Relaxed crystal structures

K3Ni2Cl2F5 (I4/mmm), relaxed in r2SCAN+U:
{"group": "I4/mmm", "cell": {"a": 4.146, "c": 22.915}, "sites": [["K", "2a", 0, 0, 0], ["K", "4e", 0, 0, 0.1663], ["Ni", "4e", 0, 0, 0.4132], ["Cl", "4e", 0, 0, 0.3096], ["F", "2b", 0, 0, 0.5], ["F", "8g", 0, 0.5, 0.084]]}

Rb2NiPtF6 (P4/mmm), relaxed in r2SCAN+U:
{"group": "P4/mmm", "cell": {"a": 4.245, "c": 8.445}, "sites": [["Rb", "2h", 0.5, 0.5, 0.2419], ["Ni", "1a", 0, 0, 0], ["Pt", "1b", 0, 0, 0.5], ["F", "2f", 0, 0.5, 0], ["F", "2e", 0, 0.5, 0.5], ["F", "2g", 0, 0, 0.2325]]}

Rb2NiPdF6 (P4/mmm), relaxed in HSE06:
{"group": "P4/mmm", "cell": {"a": 4.232, "c": 8.392}, "sites": [["Rb", "2h", 0.5, 0.5, 0.2431], ["Ni", "1a", 0, 0, 0], ["Pd", "1b", 0, 0, 0.5], ["F", "2f", 0, 0.5, 0], ["F", "2e", 0, 0.5, 0.5], ["F", "2g", 0, 0, 0.236]]}

Rb2NiPdF6 (R-3m), relaxed in r2SCAN+U:
{"group": "R-3m", "cell": {"a": 5.974, "c": 30.24}, "sites": [["Rb", "6c", 0, 0, 0.1286], ["Rb", "6c", 0, 0, 0.2871], ["Ni", "3a", 0, 0, 0], ["Ni", "3b", 0, 0, 0.5], ["Pd", "6c", 0, 0, 0.4091], ["F", "18h", 0.1541, 0.8459, 0.4591], ["F", "18h", 0.1748, 0.8252, 0.6292]]}
